Relaxed structures: P63/mmc Ru(0001) on P63/mmc NbSe2(0001)

7 cells of Ru(0001) on 4 of NbSe2(0001), with [41-50] along [11-20]; the film is strained by −2.9% and −2.9% in the plane and +1.5% along its normal. The learned potential PET-MAD placed the film on the substrate, for up to three pairs of terminations. DFT then relaxed up to 6 Å on each side of the interface, with the rest of the substrate held and the rest of the film rigid, and the same atoms of each slab alone.

The interface (Nb8Ru42Se16), relaxed in r2SCAN+rVV10:
66
Lattice="6.9332 0 0 -3.4666 6.0043 0 0 0 35.84" pbc="T T F"
Se -0.009 2.002 6.619
Se 3.458 2.002 6.619
Se -1.742 5.004 6.619
Se 1.724 5.004 6.619
Nb 3.461 0.002 8.287
Nb 6.928 0.002 8.287
Nb 1.728 3.004 8.287
Nb 5.194 3.004 8.287
Se -0.006 2.007 9.936
Se 3.461 2.007 9.936
Se -1.739 5.009 9.936
Se 1.727 5.009 9.936
Se 1.759 1.028 12.902
Se 5.212 0.995 12.904
Se -0.011 4.026 12.905
Se 3.474 4.019 12.913
Nb 0.038 0.044 14.54
Nb 3.474 0.018 14.539
Nb -1.712 2.98 14.537
Nb 1.705 3.024 14.54
Se 3.477 4.018 16.115
Se 5.234 0.949 16.256
Se 1.791 1.07 16.256
Se -0.062 4.031 16.254
Ru 0.524 0.58 18.56
Ru 2.966 1.435 18.572
Ru 5.445 2.299 18.561
Ru 1.007 3.182 18.562
Ru 3.481 4.023 18.559
Ru -0.953 4.869 18.573
Ru 1.501 5.763 18.572
Ru 1.988 0.298 20.637
Ru 4.47 1.171 20.637
Ru 0.015 2.019 20.63
Ru 2.487 2.875 20.649
Ru 0.519 4.59 20.636
Ru -1.961 3.734 20.652
Ru 2.986 5.456 20.651
Ru 0.511 0.59 22.81
Ru 2.988 1.445 22.801
Ru 5.465 2.303 22.808
Ru 1.006 3.16 22.807
Ru 3.482 4.021 22.799
Ru -0.974 4.879 22.802
Ru 1.502 5.735 22.803
Ru 1.997 0.304 24.988
Ru 4.473 1.162 24.988
Ru 0.016 2.02 24.988
Ru 2.492 2.878 24.988
Ru -1.965 3.736 24.988
Ru 0.511 4.593 24.988
Ru 2.987 5.451 24.988
Ru 0.51 0.592 27.159
Ru 2.986 1.449 27.159
Ru 5.463 2.307 27.159
Ru 1.005 3.165 27.159
Ru 3.482 4.022 27.159
Ru -0.975 4.88 27.159
Ru 1.501 5.738 27.159
Ru 1.998 0.307 29.25
Ru 4.474 1.164 29.25
Ru 0.016 2.022 29.25
Ru 2.493 2.88 29.25
Ru -1.964 3.738 29.25
Ru 0.512 4.596 29.25
Ru 2.988 5.453 29.25

The strained slab of P63/mmc Ru(0001) alone (Ru42), relaxed in r2SCAN+rVV10:
42
Lattice="6.9332 0 0 -3.4666 6.0043 0 0 0 24" pbc="T T F"
Ru 0.511 0.593 6.654
Ru 2.988 1.451 6.655
Ru 5.464 2.309 6.654
Ru 1.007 3.167 6.655
Ru 3.483 4.024 6.654
Ru -0.974 4.882 6.655
Ru 1.502 5.74 6.655
Ru 1.994 0.306 8.739
Ru 4.471 1.164 8.739
Ru 0.013 2.022 8.739
Ru 2.49 2.88 8.739
Ru -1.967 3.737 8.739
Ru 0.509 4.595 8.739
Ru 2.985 5.453 8.739
Ru 0.51 0.591 10.891
Ru 2.986 1.449 10.891
Ru 5.463 2.307 10.891
Ru 1.006 3.165 10.891
Ru 3.482 4.022 10.891
Ru -0.975 4.88 10.891
Ru 1.501 5.738 10.891
Ru 1.995 0.306 13.075
Ru 4.471 1.164 13.075
Ru 0.014 2.021 13.075
Ru 2.491 2.879 13.075
Ru -1.966 3.737 13.075
Ru 0.51 4.595 13.075
Ru 2.986 5.452 13.075
Ru 0.509 0.593 15.245
Ru 2.985 1.45 15.245
Ru 5.461 2.308 15.245
Ru 1.004 3.166 15.245
Ru 3.48 4.024 15.245
Ru -0.977 4.882 15.245
Ru 1.499 5.739 15.245
Ru 1.996 0.308 17.337
Ru 4.472 1.166 17.337
Ru 0.015 2.023 17.337
Ru 2.491 2.881 17.337
Ru -1.966 3.739 17.337
Ru 0.51 4.597 17.337
Ru 2.986 5.455 17.337
